Relaxed crystal structures

Rb2CdP2O7 (P21/c), relaxed in r2SCAN+rVV10:
{"group": "P2_1/c", "cell": {"a": 5.372, "b": 9.871, "c": 15.391, "beta": 92.76}, "sites": [["Rb", "4e", 0.2144, 0.1557, 0.0747], ["Rb", "4e", 0.2384, 0.0242, 0.3885], ["Cd", "4e", 0.2397, 0.1118, 0.8127], ["P", "4e", 0.2619, 0.727, 0.275], ["P", "4e", 0.2552, 0.7451, 0.5866], ["O", "4e", 0.016, 0.7012, 0.7888], ["O", "4e", 0.0893, 0.6223, 0.5994], ["O", "4e", 0.1614, 0.6577, 0.0176], ["O", "4e", 0.2459, 0.6644, 0.1773], ["O", "4e", 0.2956, 0.604, 0.334], ["O", "4e", 0.4815, 0.6763, 0.7836], ["O", "4e", 0.4702, 0.2078, 0.9198]]}

RbP4N7 (Pnma), relaxed in r2SCAN+rVV10:
{"group": "Pnma", "cell": {"a": 9.884, "b": 12.302, "c": 4.682}, "sites": [["Rb", "4c", 0.3517, 0.25, 0.2738], ["P", "8d", 0.0885, 0.1303, 0.7871], ["P", "8d", 0.1564, -0.0003, 0.28], ["N", "4c", 0.1307, 0.25, 0.704], ["N", "8d", 0.1999, 0.0432, 0.6162], ["N", "8d", 0.1123, 0.1061, 0.1186], ["N", "8d", 0.9394, 0.1017, 0.6795]]}

SiP2 (Pbam), relaxed in r2SCAN+rVV10:
{"group": "Pbam", "cell": {"a": 14.533, "b": 9.918, "c": 3.439}, "sites": [["Si", "4g", 0.2339, 0.6896, 0], ["Si", "4h", 0.3495, 0.9071, 0.5], ["P", "4g", 0.3854, 0.611, 0], ["P", "4h", 0.4471, 0.7278, 0.5], ["P", "4h", 0.2041, 0.8293, 0.5], ["P", "4g", 0.3849, 0.0423, 0]]}

SiP2 (Pbam), relaxed in r2SCAN:
{"group": "Pbam", "cell": {"a": 15.049, "b": 10.193, "c": 3.442}, "sites": [["Si", "4g", 0.2327, 0.6897, 0], ["Si", "4h", 0.3401, 0.9068, 0.5], ["P", "4g", 0.3803, 0.6204, 0], ["P", "4h", 0.4373, 0.7361, 0.5], ["P", "4h", 0.201, 0.8241, 0.5], ["P", "4g", 0.3763, 0.0369, 0]]}

SiP2 (Pnma), relaxed in r2SCAN+rVV10:
{"group": "Pnma", "cell": {"a": 10.166, "b": 3.435, "c": 14.131}, "sites": [["Si", "4c", 0.6603, 0.25, 0.2308], ["Si", "4c", 0.8766, 0.75, 0.3443], ["P", "4c", 0.5902, 0.25, 0.3875], ["P", "4c", 0.7064, 0.75, 0.4486], ["P", "4c", 0.7949, 0.75, 0.196], ["P", "4c", 0.0062, 0.25, 0.384]]}

C7P2O3 (P3), relaxed in r2SCAN+rVV10:
{"group": "P3", "cell": {"a": 6.493, "c": 9.379}, "sites": [["C", "1b", "1/3", "2/3", 0.0011], ["C", "1c", "2/3", "1/3", 0], ["C", "3d", 0.1905, 0.2381, -0.0008], ["C", "3d", 0.4762, 0.0952, -0.0001], ["C", "3d", 0.8096, 0.762, -0.0007], ["C", "3d", 0.5238, 0.9046, 0.0001], ["P", "1b", "1/3", "2/3", 0.6333], ["P", "3d", 0.5449, 0.5847, 0.3771], ["O", "3d", 0.5141, 0.5956, 0.5512], ["O", "3d", 0.1524, 0.7371, 0.3321]]}

C8P4S3 (Cm), relaxed in r2SCAN+rVV10:
{"group": "Cm", "cell": {"a": 8.491, "b": 9.813, "c": 26.822, "beta": 84.74}, "sites": [["C", "2a", 0.0001, 0, 0.0001], ["C", "2a", 0.5, 0, 0], ["C", "4b", 0, 0.25, 0.0001], ["C", "2a", 0.1668, 0, -0.0002], ["C", "2a", 0.6666, 0, 0.0003], ["C", "4b", 0.1667, 0.25, 0.0001], ["C", "4b", 0.2501, 0.125, -0.0002], ["C", "4b", 0.25, 0.375, 0.0003], ["C", "4b", 0.4168, 0.125, -0.0001], ["C", "4b", 0.4167, 0.375, 0.0002], ["C", "2a", 0.1302, 0, 0.1258], ["C", "2a", 0.6303, 0, 0.1256], ["C", "4b", 0.1303, 0.25, 0.1257], ["C", "2a", 0.297, 0, 0.1255], ["C", "2a", 0.7969, 0, 0.126], ["C", "4b", 0.297, 0.25, 0.1257], ["C", "4b", 0.3804, 0.1251, 0.1255], ["C", "4b", 0.3802, 0.375, 0.1259], ["C", "4b", 0.5471, 0.125, 0.1255], ["C", "4b", 0.5469, 0.375, 0.1258], ["P", "2a", 0.3942, 0, 0.2467], ["P", "4b", 0.1639, 0.1147, 0.2567], ["S", "2a", 0.4706, 0, 0.3186], ["S", "4b", 0.1427, 0.1646, 0.3329], ["P", "2a", 0.256, 0, 0.3655], ["P", "2a", 0.7837, 0, 0.4082], ["P", "4b", 0.5734, 0.1144, 0.444], ["S", "2a", -0.0594, 0, 0.4646], ["S", "4b", 0.6397, 0.1651, 0.515], ["P", "2a", 0.7866, 0, 0.531], ["P", "2a", 0.2461, 0, 0.5828], ["P", "4b", 0.0531, 0.1143, 0.6284], ["S", "2a", 0.4324, 0, 0.6293], ["S", "4b", 0.157, 0.165, 0.6938], ["P", "2a", 0.3131, 0, 0.7016], ["P", "2a", -0.2636, 0, 0.7602], ["P", "4b", 0.5479, 0.1144, 0.8076], ["S", "2a", -0.0718, 0, 0.8044], ["S", "4b", 0.6587, 0.1645, 0.8719], ["P", "2a", 0.8177, 0, 0.8778]]}

C28P2OCl6 (P3), no spin, relaxed in r2SCAN+rVV10:
{"group": "P3", "cell": {"a": 6.498, "c": 13.55}, "sites": [["C", "1a", 0, 0, -0.0003], ["C", "1c", "2/3", "1/3", 0], ["C", "3d", 0.5238, 0.9048, -0.0007], ["C", "3d", 0.8095, 0.7619, -0.0002], ["C", "3d", 0.1428, 0.4286, -0.0008], ["C", "3d", 0.8571, 0.5714, -0.0001], ["C", "1b", "1/3", "2/3", 0.2474], ["C", "1c", "2/3", "1/3", 0.2473], ["C", "3d", 0.1905, 0.2381, 0.2469], ["C", "3d", 0.4762, 0.0953, 0.2471], ["C", "3d", 0.8095, 0.7619, 0.2469], ["C", "3d", 0.5238, 0.9048, 0.2472], ["Cl", "3d", 0.6408, 0.7333, 0.4904], ["P", "1b", "1/3", "2/3", 0.5525], ["O", "1b", "1/3", "2/3", 0.6596], ["P", "1c", "2/3", "1/3", 0.6824], ["Cl", "3d", 0.3434, 0.1799, 0.7514]]}

C28P10OCl6 (P3), relaxed in r2SCAN+rVV10:
{"group": "P3", "cell": {"a": 6.501, "c": 18.336}, "sites": [["C", "1a", 0, 0, 0], ["C", "1c", "2/3", "1/3", 0.0002], ["C", "3d", 0.5239, 0.9048, -0.0002], ["C", "3d", 0.8095, 0.7619, 0.0001], ["C", "3d", 0.1428, 0.4285, -0.0003], ["C", "3d", 0.8571, 0.5714, 0.0001], ["C", "1b", "1/3", "2/3", 0.1832], ["C", "1c", "2/3", "1/3", 0.183], ["C", "3d", 0.1905, 0.2381, 0.1828], ["C", "3d", 0.4762, 0.0953, 0.1829], ["C", "3d", 0.8095, 0.7619, 0.1827], ["C", "3d", 0.5238, 0.9048, 0.183], ["Cl", "3d", 0.6411, 0.7347, 0.363], ["P", "1b", "1/3", "2/3", 0.4089], ["O", "1b", "1/3", "2/3", 0.488], ["P", "1c", "2/3", "1/3", 0.5048], ["Cl", "3d", 0.3431, 0.1796, 0.5555], ["P", "1a", 0, 0, 0.738], ["P", "3d", 0.4987, -0.0019, 0.7386], ["P", "1b", "1/3", "2/3", 0.8067], ["P", "3d", 0.8338, 0.667, 0.8052]]}

C28P10SCl6 (P3), relaxed in r2SCAN+rVV10:
{"group": "P3", "cell": {"a": 6.5, "c": 19.363}, "sites": [["C", "1a", 0, 0, 0], ["C", "1c", "2/3", "1/3", 0.0001], ["C", "3d", 0.5239, 0.9048, -0.0002], ["C", "3d", 0.8095, 0.7619, 0.0001], ["C", "3d", 0.1428, 0.4285, -0.0003], ["C", "3d", 0.8571, 0.5714, 0.0001], ["C", "1b", "1/3", "2/3", 0.1734], ["C", "1c", "2/3", "1/3", 0.1732], ["C", "3d", 0.1905, 0.2381, 0.1732], ["C", "3d", 0.4762, 0.0952, 0.1731], ["C", "3d", 0.8095, 0.7619, 0.1732], ["C", "3d", 0.5238, 0.9048, 0.1733], ["Cl", "3d", 0.6224, 0.6863, 0.3442], ["P", "1b", "1/3", "2/3", 0.3903], ["S", "1b", "1/3", "2/3", 0.4877], ["P", "1c", "2/3", "1/3", 0.529], ["Cl", "3d", 0.344, 0.1676, 0.5785], ["P", "1a", 0, 0, 0.7521], ["P", "3d", 0.4989, -0.0021, 0.7528], ["P", "1b", "1/3", "2/3", 0.8174], ["P", "3d", 0.8336, 0.6671, 0.8158]]}

C28P10OCl6 (P1), no spin, relaxed in r2SCAN+rVV10:
{"group": "P1", "cell": {"a": 6.499, "b": 6.501, "c": 18.575, "alpha": 90.11, "beta": 90.33, "gamma": 120.02}, "sites": [["C", "1a", 0, 0, 0], ["C", "1a", 0.6667, 0.3333, 0.0002], ["C", "1a", 0.5238, 0.9048, -0.0003], ["C", "1a", 0.0952, 0.619, -0.0002], ["C", "1a", 0.381, 0.4761, -0.0002], ["C", "1a", 0.8095, 0.7619, 0], ["C", "1a", 0.2381, 0.0476, 0], ["C", "1a", 0.9524, 0.1905, 0.0001], ["C", "1a", 0.1428, 0.4285, -0.0002], ["C", "1a", 0.5715, 0.7143, -0.0003], ["C", "1a", 0.2857, 0.8571, -0.0003], ["C", "1a", 0.8571, 0.5714, 0.0001], ["C", "1a", 0.4286, 0.2857, 0.0001], ["C", "1a", 0.7143, 0.1429, 0.0001], ["C", "1a", 0.3406, 0.6754, 0.1807], ["C", "1a", 0.6739, 0.3421, 0.1806], ["C", "1a", 0.1978, 0.2468, 0.1803], ["C", "1a", 0.7692, 0.9611, 0.1806], ["C", "1a", 0.0548, 0.8182, 0.1804], ["C", "1a", 0.4835, 0.104, 0.1804], ["C", "1a", 0.912, 0.3897, 0.1805], ["C", "1a", 0.6263, 0.5325, 0.1808], ["C", "1a", 0.8168, 0.7706, 0.1806], ["C", "1a", 0.2454, 0.0564, 0.1802], ["C", "1a", 0.9596, 0.1992, 0.1803], ["C", "1a", 0.5311, 0.9136, 0.1807], ["C", "1a", 0.1024, 0.6278, 0.1805], ["C", "1a", 0.3883, 0.4849, 0.1806], ["Cl", "1a", 0.6526, 0.7434, 0.3706], ["Cl", "1a", 0.2846, 0.9214, 0.354], ["Cl", "1a", 0.1068, 0.3717, 0.3546], ["P", "1a", 0.3325, 0.6765, 0.4048], ["O", "1a", 0.3062, 0.6736, 0.4824], ["P", "1a", 0.7351, 0.3845, 0.5051], ["Cl", "1a", 0.381, 0.2219, 0.5305], ["Cl", "1a", 0.8307, 0.168, 0.5578], ["Cl", "1a", 0.8678, 0.6734, 0.5726], ["P", "1a", -0.0014, -0.0176, 0.7419], ["P", "1a", 0.4965, -0.0201, 0.7419], ["P", "1a", -0.0003, 0.4809, 0.7425], ["P", "1a", 0.4965, 0.4814, 0.742], ["P", "1a", 0.3337, 0.6496, 0.8092], ["P", "1a", 0.833, 0.6493, 0.8076], ["P", "1a", 0.333, 0.1493, 0.8082], ["P", "1a", 0.8318, 0.1479, 0.8082]]}

C28P20S9 (P3), no spin, relaxed in r2SCAN+rVV10:
{"group": "P3", "cell": {"a": 6.502, "c": 24.539}, "sites": [["C", "1a", 0, 0, 0], ["C", "1c", "2/3", "1/3", 0], ["C", "3d", 0.5238, 0.9049, -0.0002], ["C", "3d", 0.8096, 0.762, 0], ["C", "3d", 0.1428, 0.4285, -0.0002], ["C", "3d", 0.8571, 0.5714, 0], ["C", "1b", "1/3", "2/3", 0.1368], ["C", "1c", "2/3", "1/3", 0.137], ["C", "3d", 0.1905, 0.238, 0.1361], ["C", "3d", 0.4761, 0.0952, 0.1368], ["C", "3d", 0.8096, 0.762, 0.1362], ["C", "3d", 0.5239, 0.9048, 0.1366], ["P", "3d", 0.1575, 0.3202, 0.2766], ["S", "3d", 0.8323, 0.6582, 0.3197], ["P", "1b", "1/3", "2/3", 0.325], ["P", "3d", 0.1592, 0.3193, 0.4518], ["S", "3d", 0.83, 0.6589, 0.4952], ["P", "1b", "1/3", "2/3", 0.4999], ["P", "1c", "2/3", "1/3", 0.6317], ["P", "3d", 0.1667, 0.3334, 0.6341], ["P", "1b", "1/3", "2/3", 0.6841], ["P", "3d", 0.831, 0.662, 0.6835], ["P", "3d", 0.1591, 0.3176, 0.8144], ["S", "3d", 0.8291, 0.659, 0.8581], ["P", "1b", "1/3", "2/3", 0.8618]]}

SiP2 (Pmc21), relaxed in r2SCAN+rVV10:
{"group": "Pmc2_1", "cell": {"a": 3.434, "b": 7.339, "c": 10.157}, "sites": [["Si", "2a", 0, 0.9568, 0.6603], ["Si", "2b", 0.5, 0.1784, 0.8748], ["P", "2a", 0, 0.2574, 0.5877], ["P", "2b", 0.5, 0.3759, 0.7032], ["P", "2b", 0.5, 0.8908, 0.7955], ["P", "2a", 0, 0.2606, 0.0029]]}
